Relaxed structures from a DFT study of interstitial Ta in SiC (P63mc)

They can include metastable forms and reference structures, such as a clean host or a free molecule. Learned potentials proposed many of the starting structures, and made any amorphous part.

A periodic cell (C92Si92Ta, charge +5), relaxed in r2SCAN:
185
Lattice="1.5389 7.9964 10.0772 10.7724 7.9964 0 -9.2335 10.6619 0" pbc="T T T"
Si -1.543 7.989 0.007
Si 1.538 7.989 0.015
Si 4.619 7.991 0.007
Si -0.004 10.65 0.014
Si -3.074 10.652 0.001
Si 3.077 10.651 0.015
Si 6.147 10.654 0.001
Si -1.53 13.327 0.006
Si 1.537 13.313 0.007
Si 4.626 13.313 0.007
Si -0.007 15.991 -0.001
C 9.119 10.727 1.829
C -4.503 13.391 1.829
C 3.078 15.859 1.833
C 1.538 2.649 1.885
C -0.004 5.326 1.889
C 3.081 5.325 1.889
C -4.627 7.998 1.889
C -1.545 7.991 1.891
C 1.537 7.99 1.896
C 4.618 7.992 1.891
C 7.702 8.001 1.888
C -6.172 10.67 1.887
C -3.082 10.662 1.891
C -0.004 10.652 1.893
C 3.069 10.653 1.893
C 6.136 10.657 1.887
C -1.517 13.328 1.89
C 1.539 13.304 1.889
C 4.619 13.305 1.89
C 7.676 13.338 1.885
C -3.06 16.006 1.885
C 0.009 15.993 1.891
C 1.554 18.666 1.887
Si 10.596 9.874 2.223
Si -5.983 12.54 2.217
Si 3.076 17.564 2.228
Si -1.564 4.495 2.517
Si 1.538 4.488 2.527
Si -3.077 7.109 2.521
Si -0.002 7.116 2.523
Si 3.077 7.117 2.522
Si 6.152 7.113 2.52
Si -4.581 9.751 2.53
Si -1.53 9.762 2.524
Si 1.536 9.766 2.526
Si 4.601 9.768 2.522
Si 7.638 9.766 2.518
Si -3.02 12.429 2.519
Si 0.007 12.421 2.524
Si 3.078 12.421 2.526
Si 6.152 12.427 2.523
Si -1.538 15.101 2.523
Si 1.507 15.052 2.522
Si 4.65 15.053 2.522
Si -4.593 15.156 2.517
Si -0.037 17.748 2.531
Ta 3.08 19.545 3.592
C 1.538 4.493 4.416
C -0.005 7.116 4.414
C 3.078 7.116 4.414
C -4.574 9.744 4.417
C -1.53 9.77 4.414
C 1.54 9.772 4.417
C 4.615 9.773 4.414
C 7.689 9.768 4.408
C -3.073 12.43 4.406
C 0 12.434 4.415
C 3.078 12.436 4.416
C 6.157 12.436 4.415
C 9.234 12.442 4.407
C -4.618 15.108 4.407
C -1.546 15.095 4.413
C 1.532 15.098 4.41
C 4.622 15.098 4.41
C 7.7 15.098 4.412
C -0.046 17.741 4.419
C -3.089 17.768 4.412
C 1.504 20.454 4.449
C -6.121 12.457 4.454
C 3.075 17.724 4.452
Si -1.54 7.999 5.042
Si 1.536 8.002 5.034
Si 4.612 8.004 5.034
Si 0.008 10.658 5.039
Si 3.075 10.66 5.034
Si 6.139 10.666 5.04
Si -1.526 13.324 5.043
Si 1.539 13.306 5.045
Si 4.616 13.307 5.044
Si 7.683 13.331 5.043
Si -6.134 16.028 5.048
Si -3.069 15.999 5.044
Si -0.026 5.367 5.051
Si -3.036 10.659 5.052
Si 9.158 10.703 5.065
Si -4.538 13.367 5.065
Si 3.077 15.899 5.072
Si -0.019 15.951 5.057
Si 6.173 15.951 5.057
Si -1.582 18.659 5.053
Si 1.368 18.555 5.197
Si 4.787 18.554 5.198
Si 3.074 21.518 5.192
C 1.536 7.994 6.924
C -3.079 10.658 6.927
C -0.003 10.663 6.928
C 3.078 10.664 6.924
C 6.16 10.663 6.928
C -4.615 13.319 6.93
C -1.542 13.328 6.924
C 1.538 13.328 6.929
C 4.618 13.328 6.929
C 7.698 13.33 6.924
C 10.769 13.327 6.93
C -6.153 15.988 6.931
C -3.078 15.99 6.927
C -0.003 15.986 6.934
C 3.077 15.991 6.938
C 6.157 15.987 6.934
C 9.232 15.992 6.927
C -4.616 18.657 6.923
C -1.542 18.656 6.933
C 0.006 21.319 6.931
C 1.528 18.648 6.992
C 4.624 18.648 6.992
C 3.075 21.327 6.986
Si -0.005 8.885 7.54
Si 3.076 8.886 7.521
Si -1.543 11.554 7.546
Si 1.537 11.551 7.54
Si 4.616 11.553 7.541
Si 7.694 11.563 7.55
Si -7.698 16.884 7.544
Si -4.61 16.883 7.544
Si -3.082 19.548 7.546
Si -3.067 14.219 7.565
Si -0.003 14.205 7.564
Si 3.078 14.198 7.569
Si 6.158 14.208 7.564
Si 9.229 14.223 7.56
Si 1.53 16.843 7.598
Si 4.624 16.843 7.599
Si -1.543 16.875 7.566
Si 7.699 16.876 7.565
Si 3.076 19.539 7.6
Si 6.186 19.549 7.593
Si -0.031 19.554 7.594
Si 1.517 22.232 7.591
Si 4.642 22.218 7.576
C 3.077 8.884 9.428
C -1.566 11.561 9.433
C 1.531 11.553 9.448
C 4.625 11.552 9.448
C -4.618 16.874 9.449
C 10.767 16.885 9.448
C -1.511 22.225 9.434
C 4.621 22.182 9.445
C 3.08 24.869 9.45
C -3.085 14.216 9.454
C -0.005 14.211 9.456
C 3.078 14.211 9.458
C 6.159 14.212 9.456
C 9.24 14.219 9.453
C -1.541 16.879 9.457
C 1.537 16.871 9.47
C 4.615 16.871 9.47
C 7.694 16.878 9.456
C -3.073 19.55 9.451
C -0.003 19.547 9.469
C 3.074 19.537 9.465
C 6.153 19.541 9.465
C 1.544 22.212 9.466
Si 1.536 7.996 9.989
Si -0.04 10.684 9.996
Si 3.077 10.665 9.987
Si -4.617 18.657 9.991
Si -3.038 21.347 9.997
Si 4.618 23.946 10.005
Si -1.547 13.333 10.073
Si 1.535 13.336 10.071
Si 4.62 13.336 10.071
Si 7.702 13.338 10.071
Si -3.072 15.987 10.073
Si 9.226 15.99 10.07

A periodic cell (C92Si92Ta, atomic moments summing to 0.5 μB), relaxed in r2SCAN:
185
Lattice="1.5389 7.9964 10.0772 10.7724 7.9964 0 -9.2335 10.6619 0" pbc="T T T"
Si 1.537 2.667 0.015
Si -0.005 5.331 0.01
Si 3.08 5.333 0.01
Si 6.161 5.341 0
Si -4.615 7.995 0.004
Si -1.541 7.996 0.003
Si 1.536 7.991 0.004
Si 4.613 7.997 0.002
Si 7.689 7.999 0.002
Si -6.154 10.661 0.012
Si -3.072 10.662 0.004
Si 0.001 15.988 0
Si 1.536 18.656 0.011
C 9.11 10.735 1.827
C -4.491 13.4 1.832
C 3.078 15.847 1.824
C 1.541 2.708 1.908
C -0.009 5.343 1.897
C 3.087 5.344 1.897
C -4.616 7.989 1.891
C -1.544 7.997 1.891
C 1.536 7.995 1.892
C 4.612 8.001 1.89
C 7.683 8.002 1.891
C -6.12 10.645 1.904
C -3.064 10.661 1.892
C 0.002 10.651 1.884
C 3.069 10.654 1.883
C 6.129 10.66 1.882
C -1.511 13.327 1.883
C 1.539 13.296 1.877
C 4.621 13.299 1.88
C 7.677 13.341 1.886
C -3.059 16.016 1.887
C -0.001 15.979 1.889
C 1.501 18.635 1.908
Si -1.567 4.49 2.528
Si 1.54 4.469 2.534
Si -3.082 7.112 2.522
Si -0.005 7.116 2.525
Si 3.077 7.117 2.525
Si 6.152 7.121 2.525
Si -4.598 9.762 2.53
Si -1.532 9.77 2.521
Si 1.536 9.769 2.521
Si 4.6 9.773 2.521
Si 7.639 9.774 2.527
Si 10.54 9.897 2.467
Si -3.02 12.436 2.524
Si 0.01 12.421 2.518
Si 3.078 12.423 2.519
Si 6.152 12.428 2.521
Si -5.931 12.568 2.454
Si 1.514 15.049 2.523
Si -1.534 15.101 2.522
Si 4.643 15.053 2.524
Si -4.587 15.155 2.528
Si 3.069 17.505 2.465
Si -0.024 17.756 2.531
Ta 3.082 19.547 3.429
C 1.538 4.479 4.417
C -0.007 7.117 4.418
C 3.077 7.116 4.418
C -4.592 9.755 4.413
C -1.535 9.771 4.414
C 1.535 9.768 4.417
C 4.602 9.774 4.417
C 7.657 9.784 4.417
C -3.039 12.445 4.412
C 0.008 12.423 4.414
C 3.078 12.424 4.416
C 6.153 12.43 4.416
C 9.208 12.465 4.417
C -4.587 15.134 4.417
C -1.536 15.1 4.414
C 1.528 15.059 4.415
C 4.624 15.062 4.415
C 7.689 15.106 4.414
C -0.036 17.749 4.415
C -3.083 17.782 4.418
C -6.007 12.525 4.46
C 3.063 17.594 4.454
C 1.383 20.509 4.451
Si -0.014 5.342 5.04
Si -1.546 7.999 5.039
Si 1.535 7.996 5.043
Si 4.611 8.002 5.043
Si -3.068 10.666 5.034
Si -0.002 10.654 5.04
Si 3.069 10.653 5.044
Si 6.134 10.662 5.044
Si -1.518 13.327 5.038
Si 1.537 13.3 5.043
Si 4.618 13.304 5.044
Si 7.68 13.34 5.04
Si -6.142 16.003 5.039
Si -3.061 16.011 5.042
Si 0.002 15.976 5.039
Si 6.151 15.98 5.038
Si -1.552 18.669 5.04
Si 9.175 10.696 5.062
Si -4.552 13.361 5.058
Si 3.075 15.919 5.065
Si 1.477 18.62 5.066
Si 4.673 18.629 5.067
Si 3.08 21.388 5.064
C 1.537 7.996 6.933
C -3.081 10.662 6.919
C -0.005 10.659 6.93
C 3.073 10.657 6.936
C 6.149 10.663 6.935
C -4.589 13.338 6.938
C -1.531 13.33 6.925
C 1.539 13.316 6.933
C 4.614 13.318 6.934
C 7.687 13.334 6.927
C 10.766 13.329 6.927
C -6.151 15.991 6.928
C -3.068 16 6.931
C 0.003 15.986 6.928
C 3.076 15.962 6.949
C 6.149 15.988 6.926
C 9.229 15.993 6.927
C -4.619 18.66 6.934
C -1.541 18.662 6.928
C 1.53 18.652 6.934
C 4.617 18.652 6.933
C -0.019 21.337 6.942
C 3.075 21.325 6.928
Si -1.549 11.555 7.546
Si 3.073 19.542 7.536
Si 4.629 22.203 7.542
Si -0.006 8.882 7.558
Si 3.075 8.883 7.57
Si 1.535 11.546 7.563
Si 4.612 11.548 7.564
Si 7.69 11.562 7.559
Si -3.065 14.224 7.565
Si 0.004 14.211 7.561
Si 3.076 14.199 7.574
Si 6.151 14.215 7.561
Si 9.229 14.218 7.558
Si -7.697 16.878 7.554
Si -4.611 16.882 7.557
Si -1.532 16.885 7.559
Si 1.541 16.867 7.56
Si 4.61 16.868 7.559
Si 7.688 16.881 7.553
Si -3.078 19.547 7.561
Si -0.008 19.556 7.558
Si 6.159 19.552 7.552
Si 1.53 22.215 7.554
C -1.562 11.561 9.432
C 7.69 16.88 9.449
C 3.073 19.538 9.437
C 6.15 19.541 9.445
C -1.523 22.229 9.44
C 1.544 22.212 9.448
C 4.619 22.187 9.428
C 3.077 8.885 9.472
C 1.532 11.549 9.459
C 4.618 11.55 9.46
C -3.077 14.22 9.455
C -0.001 14.214 9.456
C 3.076 14.205 9.466
C 6.155 14.216 9.456
C 9.238 14.22 9.454
C -4.616 16.879 9.454
C -1.539 16.883 9.456
C 1.537 16.875 9.454
C 4.612 16.875 9.454
C 10.768 16.884 9.456
C 0 19.548 9.453
C -3.075 19.551 9.458
C 3.08 24.874 9.452
Si -0.033 10.678 10.031
Si -3.048 21.342 10.035
Si 4.618 23.953 10.026
Si -1.546 13.333 10.076
Si 1.538 18.653 10.072
Si 4.61 18.653 10.07
Si 7.682 18.656 10.07
Si 0.009 21.325 10.072
Si 3.078 21.31 10.064
Si 6.158 21.313 10.068

A periodic cell (C92Si92Ta, charge +2, atomic moments summing to 0.6 μB), relaxed in r2SCAN:
185
Lattice="1.5389 7.9964 10.0772 10.7724 7.9964 0 -9.2335 10.6619 0" pbc="T T T"
Si -3.084 5.332 0.002
Si -4.618 7.993 0
Si -1.547 7.99 0.006
Si 1.531 7.983 0.016
Si 4.615 7.987 0.011
Si 3.071 10.649 0.017
Si -0.008 10.651 0.013
Si 6.145 10.655 0.005
Si -1.536 13.326 0.007
Si 1.533 13.315 0.011
Si 4.62 13.317 0.011
Si -0.006 15.993 0.007
C 1.503 2.687 1.812
C -6.157 10.621 1.814
C 9.134 10.713 1.842
C -4.49 13.399 1.797
C 3.073 15.881 1.848
C -0.01 5.326 1.889
C 3.078 5.323 1.888
C -4.63 7.997 1.893
C -1.552 7.991 1.892
C 1.53 7.984 1.899
C 4.614 7.988 1.895
C 7.694 7.999 1.89
C -0.011 10.649 1.896
C 3.064 10.65 1.898
C -3.086 10.662 1.891
C 6.133 10.654 1.891
C -1.527 13.324 1.893
C 1.532 13.302 1.895
C 4.615 13.305 1.894
C 7.676 13.334 1.889
C -3.067 16.002 1.886
C 0.003 15.99 1.895
C 1.532 18.653 1.883
Si -6.009 12.525 1.97
Si 10.587 9.85 2.399
Si 3.051 17.569 2.407
Si -1.565 4.479 2.523
Si 1.535 4.462 2.518
Si -3.088 7.109 2.523
Si -0.011 7.108 2.524
Si 3.073 7.107 2.524
Si 6.154 7.109 2.522
Si -4.605 9.764 2.524
Si -1.544 9.764 2.525
Si 1.528 9.762 2.527
Si 4.599 9.765 2.525
Si 7.645 9.767 2.524
Si -3.046 12.433 2.523
Si -0.002 12.421 2.526
Si 3.073 12.422 2.527
Si 6.148 12.426 2.525
Si -4.601 15.134 2.519
Si -1.539 15.1 2.524
Si 1.512 15.058 2.528
Si 4.635 15.061 2.527
Si -0.021 17.757 2.534
Ta 3.26 19.65 3.438
C 1.529 4.462 4.416
C -0.013 7.109 4.416
C 3.072 7.105 4.415
C -4.606 9.755 4.421
C -1.545 9.769 4.416
C 1.531 9.767 4.417
C 4.609 9.768 4.415
C 7.686 9.769 4.413
C -3.087 12.437 4.415
C -0.006 12.431 4.418
C 3.072 12.432 4.418
C 6.151 12.433 4.415
C 9.223 12.441 4.413
C -4.62 15.095 4.413
C -1.545 15.095 4.415
C 1.533 15.094 4.417
C 4.615 15.092 4.416
C 7.689 15.1 4.414
C -0.03 17.75 4.421
C -3.087 17.763 4.414
C 3.046 17.721 4.473
C 1.484 20.43 4.467
C -6.131 12.451 4.705
Si -0.021 5.345 5.046
Si -1.549 7.996 5.042
Si 1.529 7.992 5.035
Si 4.61 7.994 5.034
Si -3.07 10.66 5.046
Si -0.006 10.655 5.038
Si 3.069 10.655 5.034
Si 6.143 10.66 5.036
Si -1.539 13.323 5.043
Si 1.533 13.314 5.041
Si 4.612 13.314 5.04
Si 7.682 13.33 5.039
Si -6.151 16 5.04
Si -3.076 15.988 5.04
Si -0.012 15.971 5.049
Si -1.56 18.654 5.042
Si 9.2 10.678 5.054
Si -4.582 13.344 5.107
Si 3.076 15.95 5.064
Si 6.156 15.97 5.051
Si 1.452 18.606 5.126
Si 4.713 18.592 5.188
Si 3.069 21.439 5.181
C 1.529 7.989 6.921
C -3.088 10.659 6.93
C -0.011 10.658 6.923
C 3.07 10.66 6.92
C 6.156 10.662 6.92
C -1.543 13.327 6.929
C 1.534 13.326 6.924
C 4.613 13.327 6.924
C 7.691 13.332 6.921
C 10.763 13.325 6.933
C -6.161 15.982 6.926
C -3.076 15.987 6.925
C -0.003 15.986 6.933
C 3.074 15.981 6.945
C 6.15 15.986 6.936
C 9.225 15.992 6.928
C -4.621 18.651 6.919
C -1.539 18.653 6.925
C -0.002 21.322 6.932
C -4.598 13.333 6.977
C 1.527 18.648 6.973
C 4.618 18.627 7.016
C 3.054 21.336 7.01
Si -0.009 8.882 7.548
Si 3.069 8.879 7.529
Si 1.526 11.551 7.537
Si 4.613 11.552 7.533
Si 7.698 11.561 7.538
Si -4.616 16.87 7.54
Si -3.078 19.543 7.535
Si -1.549 11.551 7.551
Si -3.067 14.22 7.583
Si -0.004 14.209 7.561
Si 3.073 14.202 7.565
Si 6.153 14.209 7.56
Si 9.227 14.22 7.559
Si 4.614 16.846 7.605
Si -7.701 16.877 7.552
Si -1.542 16.877 7.56
Si 1.532 16.86 7.584
Si 7.689 16.878 7.564
Si -0.017 19.549 7.578
Si 3.068 19.537 7.596
Si 6.167 19.547 7.596
Si 1.513 22.226 7.598
Si 4.627 22.211 7.584
C 3.068 8.879 9.421
C -1.563 11.555 9.441
C 1.52 11.556 9.427
C 4.621 11.554 9.425
C -4.62 16.863 9.429
C 10.766 16.883 9.449
C -3.072 19.547 9.426
C -1.505 22.232 9.416
C -3.078 14.217 9.47
C -0.007 14.212 9.456
C 3.074 14.206 9.458
C 6.156 14.21 9.455
C 9.237 14.221 9.454
C -1.544 16.881 9.456
C 1.533 16.87 9.469
C 4.61 16.863 9.483
C 7.688 16.878 9.458
C -0.005 19.547 9.466
C 3.07 19.536 9.475
C 6.149 19.539 9.475
C 1.536 22.213 9.478
C 4.616 22.191 9.461
C 3.077 24.87 9.452
Si 1.534 7.994 10.041
Si -0.029 10.675 10.023
Si 3.062 10.666 9.996
Si -4.621 18.643 9.998
Si -3.03 21.352 9.976
Si 4.616 23.96 10.033
Si 1.531 13.327 10.072
Si 4.617 13.326 10.071
Si 7.701 13.336 10.072
Si 9.227 15.993 10.075
Si -1.541 18.655 10.074

A periodic cell (C92Si92Ta, charge +4, atomic moments summing to 0.6 μB), relaxed in r2SCAN:
185
Lattice="1.5389 7.9964 10.0772 10.7724 7.9964 0 -9.2335 10.6619 0" pbc="T T T"
Si -1.546 7.989 0.004
Si 1.532 7.986 0.014
Si 4.616 7.987 0.009
Si -0.007 10.649 0.012
Si 3.073 10.649 0.016
Si 6.144 10.653 0.003
Si -1.532 13.324 0.005
Si 1.534 13.311 0.009
Si 4.622 13.313 0.01
Si -0.008 15.991 0.002
C 9.119 10.72 1.833
C -4.495 13.396 1.81
C 3.072 15.863 1.838
C 1.512 2.659 1.862
C -0.01 5.325 1.888
C 3.075 5.321 1.889
C -4.63 7.996 1.891
C -1.55 7.99 1.89
C 1.531 7.986 1.896
C 4.614 7.988 1.893
C 7.697 7.999 1.889
C -6.177 10.643 1.863
C -0.01 10.649 1.893
C 3.065 10.65 1.895
C -3.089 10.66 1.891
C 6.13 10.655 1.888
C -1.524 13.325 1.891
C 1.534 13.299 1.89
C 4.615 13.303 1.892
C 7.673 13.335 1.886
C -3.066 16.002 1.885
C 0.005 15.99 1.892
C 1.544 18.659 1.888
Si -5.995 12.534 2.045
Si 10.572 9.855 2.336
Si 3.047 17.552 2.34
Si -1.568 4.487 2.519
Si 1.53 4.478 2.526
Si -3.083 7.107 2.521
Si -0.009 7.113 2.523
Si 3.072 7.111 2.523
Si 6.152 7.11 2.52
Si -4.594 9.751 2.53
Si -1.539 9.761 2.524
Si 1.53 9.763 2.526
Si 4.597 9.764 2.524
Si 7.634 9.765 2.519
Si -3.032 12.428 2.52
Si 0.001 12.418 2.525
Si 3.074 12.419 2.527
Si 6.148 12.425 2.524
Si 1.505 15.048 2.523
Si -4.599 15.147 2.517
Si -1.54 15.099 2.522
Si 4.642 15.053 2.525
Si -0.031 17.751 2.531
Ta 3.234 19.633 3.529
C 1.531 4.483 4.419
C -0.009 7.115 4.414
C 3.075 7.111 4.415
C -4.586 9.744 4.422
C -1.537 9.77 4.415
C 1.536 9.77 4.417
C 4.612 9.77 4.415
C 7.686 9.766 4.408
C -3.079 12.431 4.411
C -0.003 12.432 4.416
C 3.074 12.433 4.417
C 6.153 12.434 4.415
C 9.229 12.441 4.409
C -4.621 15.103 4.41
C -1.545 15.097 4.413
C 1.531 15.096 4.411
C 4.619 15.094 4.413
C 7.697 15.096 4.412
C 3.066 17.728 4.435
C -3.087 17.766 4.413
C -0.029 17.75 4.418
C 1.501 20.442 4.429
C -6.108 12.465 4.58
Si -1.544 7.998 5.043
Si 1.532 7.999 5.036
Si 4.611 7.999 5.035
Si 0.002 10.656 5.039
Si 3.072 10.657 5.035
Si 6.14 10.662 5.038
Si -1.529 13.326 5.044
Si 1.536 13.31 5.043
Si 4.613 13.308 5.042
Si 7.682 13.329 5.04
Si -6.143 16.019 5.047
Si -3.07 15.996 5.044
Si -1.567 18.655 5.047
Si -0.029 5.363 5.05
Si -3.049 10.657 5.051
Si 9.176 10.689 5.051
Si -4.54 13.367 5.097
Si 3.074 15.921 5.061
Si -0.014 15.965 5.052
Si 6.169 15.951 5.055
Si 1.428 18.59 5.144
Si 4.747 18.528 5.204
Si 3.032 21.497 5.197
C 1.532 7.992 6.924
C -3.083 10.658 6.929
C -0.007 10.66 6.927
C 3.073 10.66 6.924
C 6.158 10.661 6.926
C -1.542 13.328 6.926
C 1.536 13.327 6.926
C 4.615 13.326 6.927
C 7.695 13.33 6.921
C 10.766 13.327 6.932
C -6.158 15.986 6.93
C -3.078 15.989 6.928
C -0.003 15.988 6.932
C 3.077 15.99 6.934
C 6.154 15.984 6.935
C 9.229 15.992 6.928
C -4.619 18.654 6.924
C -1.54 18.655 6.928
C 0.007 21.319 6.924
C -4.605 13.327 6.957
C 4.623 18.638 7.005
C 1.533 18.651 6.969
C 3.066 21.331 6.998
Si -0.007 8.884 7.546
Si 3.071 8.882 7.526
Si -1.545 11.553 7.549
Si 1.531 11.552 7.539
Si 4.613 11.551 7.537
Si 7.698 11.561 7.539
Si -4.613 16.877 7.543
Si -3.081 19.544 7.54
Si -3.065 14.221 7.578
Si -0.003 14.208 7.562
Si 3.075 14.201 7.564
Si 6.156 14.206 7.563
Si 9.227 14.222 7.56
Si 4.621 16.84 7.604
Si -7.7 16.882 7.551
Si -1.542 16.876 7.563
Si 1.531 16.854 7.585
Si 7.695 16.875 7.565
Si -0.021 19.55 7.58
Si 3.07 19.536 7.598
Si 6.18 19.548 7.597
Si 1.512 22.231 7.597
Si 4.636 22.216 7.582
C 3.07 8.88 9.431
C 4.62 11.55 9.442
C -1.567 11.558 9.437
C 1.522 11.554 9.441
C -4.621 16.866 9.443
C -3.076 19.547 9.443
C -1.506 22.228 9.421
C -3.083 14.216 9.463
C -0.008 14.212 9.455
C 3.074 14.209 9.456
C 6.156 14.209 9.456
C 9.237 14.219 9.454
C -1.544 16.879 9.456
C 1.535 16.872 9.465
C 4.612 16.866 9.476
C 7.689 16.877 9.457
C 10.765 16.884 9.45
C -0.004 19.545 9.463
C 3.071 19.535 9.467
C 6.149 19.538 9.469
C 1.539 22.211 9.472
C 4.617 22.184 9.452
C 3.078 24.868 9.453
Si 1.531 7.992 10.022
Si -0.039 10.679 10.01
Si 3.062 10.665 9.988
Si -4.623 18.644 9.991
Si -3.029 21.351 9.977
Si 4.614 23.949 10.02
Si -1.547 13.33 10.076
Si 1.531 13.334 10.07
Si 4.615 13.332 10.071
Si 7.701 13.336 10.071
Si -3.075 15.986 10.076
Si 9.225 15.991 10.072
Si -1.538 18.649 10.075

A periodic cell (C92Si92Ta, charge -1), relaxed in r2SCAN:
185
Lattice="1.5389 7.9964 10.0772 10.7724 7.9964 0 -9.2335 10.6619 0" pbc="T T T"
Si 1.542 2.67 0.003
Si -3.075 5.33 0.011
Si 0.004 5.343 0.001
Si -4.62 7.993 0.012
Si -1.541 8.001 0.009
Si 10.761 8.002 0.006
Si -6.16 10.663 0.008
Si -3.079 10.666 0.005
Si -0.005 10.664 0.003
Si -1.54 13.333 0.002
Si 1.532 13.331 0
Si 4.61 13.325 0.009
Si 3.074 15.996 0.01
Si 6.155 7 1.738
C 2.971 10.742 1.842
C 9.339 10.739 1.845
C -3.079 15.852 1.841
C 1.564 2.675 1.889
C 3.084 5.339 1.892
C 0.019 5.355 1.889
C -4.624 7.996 1.896
C -1.554 8 1.894
C 1.505 8.008 1.887
C 4.457 8.071 1.874
C 7.852 8.071 1.874
C -6.149 10.66 1.894
C -3.086 10.665 1.891
C -0.025 10.668 1.889
C 6.156 10.651 1.898
C -4.619 13.319 1.885
C -1.535 13.323 1.89
C 4.612 13.328 1.896
C 7.695 13.329 1.897
C 1.517 13.351 1.888
C -0.008 16.004 1.895
C 3.073 15.991 1.896
C 1.575 18.662 1.894
Si 1.553 4.449 2.522
Si -1.512 4.486 2.52
Si -3.087 7.112 2.524
Si -0.012 7.123 2.519
Si 3.036 7.122 2.531
Si -4.617 9.774 2.522
Si -1.555 9.777 2.521
Si 1.494 9.778 2.522
Si 10.819 9.776 2.521
Si 4.407 9.861 2.468
Si 7.896 9.864 2.461
Si -6.142 12.436 2.521
Si -3.078 12.444 2.518
Si -0.01 12.442 2.521
Si 6.153 12.433 2.531
Si 3.047 12.483 2.519
Si -4.618 15.09 2.53
Si -1.541 15.093 2.533
Si 1.525 15.118 2.527
Si 4.612 15.107 2.525
Si 0.041 17.782 2.534
Si 3.092 17.769 2.522
Ta 6.157 8.647 3.395
C 1.543 4.437 4.413
C -0.011 7.115 4.413
C 3.028 7.088 4.424
C -4.618 9.775 4.414
C -1.549 9.778 4.412
C 1.517 9.779 4.418
C -6.149 12.435 4.417
C -3.079 12.442 4.412
C -0.008 12.44 4.418
C 3.057 12.447 4.412
C 9.249 12.449 4.412
C 6.152 12.467 4.416
C -4.616 15.095 4.425
C -1.543 15.097 4.427
C 1.536 15.105 4.42
C 4.609 15.109 4.415
C 7.691 15.111 4.414
C 0.043 17.75 4.426
C 3.088 17.769 4.418
C 1.558 20.437 4.416
C 4.559 9.83 4.456
C 7.746 9.832 4.463
C -3.083 17.704 4.71
Si 0.012 5.338 5.034
Si -1.545 8.003 5.038
Si 1.517 8.003 5.049
Si -3.083 10.668 5.034
Si -0.017 10.666 5.043
Si -4.615 13.323 5.044
Si -1.544 13.326 5.045
Si 1.526 13.334 5.042
Si 4.598 13.333 5.032
Si 7.704 13.335 5.035
Si -6.156 15.98 5.048
Si 3.074 15.995 5.042
Si 6.15 15.996 5.036
Si 1.558 18.661 5.046
Si 4.621 18.658 5.043
Si 3.09 21.324 5.04
Si 4.538 7.91 5.124
Si 3.047 10.672 5.055
Si 6.153 10.728 5.079
Si 9.262 10.672 5.053
Si -3.08 15.965 5.112
Si -0.003 15.982 5.051
Si -1.466 18.575 5.125
C 1.53 8.002 6.935
C -3.081 10.671 6.914
C -0.008 10.668 6.93
C 3.061 10.67 6.94
C 6.151 10.66 6.941
C -4.617 13.325 6.936
C -1.544 13.326 6.937
C 1.53 13.335 6.929
C 4.603 13.322 6.91
C 7.697 13.323 6.916
C 10.786 13.329 6.912
C -6.155 15.992 6.938
C -0.004 15.993 6.939
C 3.073 15.994 6.927
C 6.15 15.991 6.917
C 9.23 15.996 6.92
C 1.544 18.663 6.933
C 4.618 18.658 6.929
C 0.02 21.331 6.935
C 3.085 21.329 6.929
C -3.08 15.962 6.992
C -4.649 18.666 6.987
C -1.513 18.667 6.986
Si 6.143 14.207 7.536
Si 9.245 14.212 7.538
Si 7.689 16.892 7.542
Si -0.006 8.889 7.564
Si 3.056 8.898 7.586
Si 7.703 11.543 7.553
Si -1.546 11.552 7.561
Si 1.53 11.562 7.56
Si 4.606 11.552 7.562
Si -3.081 14.202 7.591
Si -0.008 14.217 7.567
Si 3.074 14.218 7.556
Si -7.694 16.886 7.562
Si -4.619 16.871 7.585
Si -1.542 16.872 7.584
Si 1.537 16.884 7.563
Si 4.613 16.88 7.561
Si -3.081 19.544 7.569
Si 6.156 19.546 7.559
Si 0.017 19.56 7.582
Si 3.079 19.552 7.552
Si 1.55 22.223 7.563
Si 4.621 22.213 7.566
C 1.548 11.565 9.446
C 6.124 14.187 9.403
C 9.262 14.191 9.403
C 4.618 16.878 9.442
C 7.69 16.917 9.41
C 10.765 16.881 9.446
C 3.064 19.555 9.44
C -1.537 22.193 9.426
C 3.068 8.89 9.472
C 4.616 11.548 9.454
C -1.538 11.555 9.458
C -3.08 14.206 9.478
C -0.002 14.221 9.461
C 3.077 14.222 9.451
C -4.62 16.879 9.474
C -1.542 16.881 9.472
C 1.534 16.885 9.456
C -3.082 19.543 9.46
C 6.15 19.55 9.456
C 0.005 19.551 9.467
C 1.541 22.216 9.456
C 4.613 22.215 9.461
C 3.079 24.882 9.459
Si 0.016 10.666 10.04
Si 7.694 13.333 10.021
Si 4.597 18.66 10.038
Si 4.614 13.327 10.072
Si 3.082 16 10.074
Si 6.204 15.96 10.07
Si 9.179 15.962 10.071
Si 7.692 18.652 10.072
Si -3.073 21.324 10.074
Si 1.538 23.994 10.073
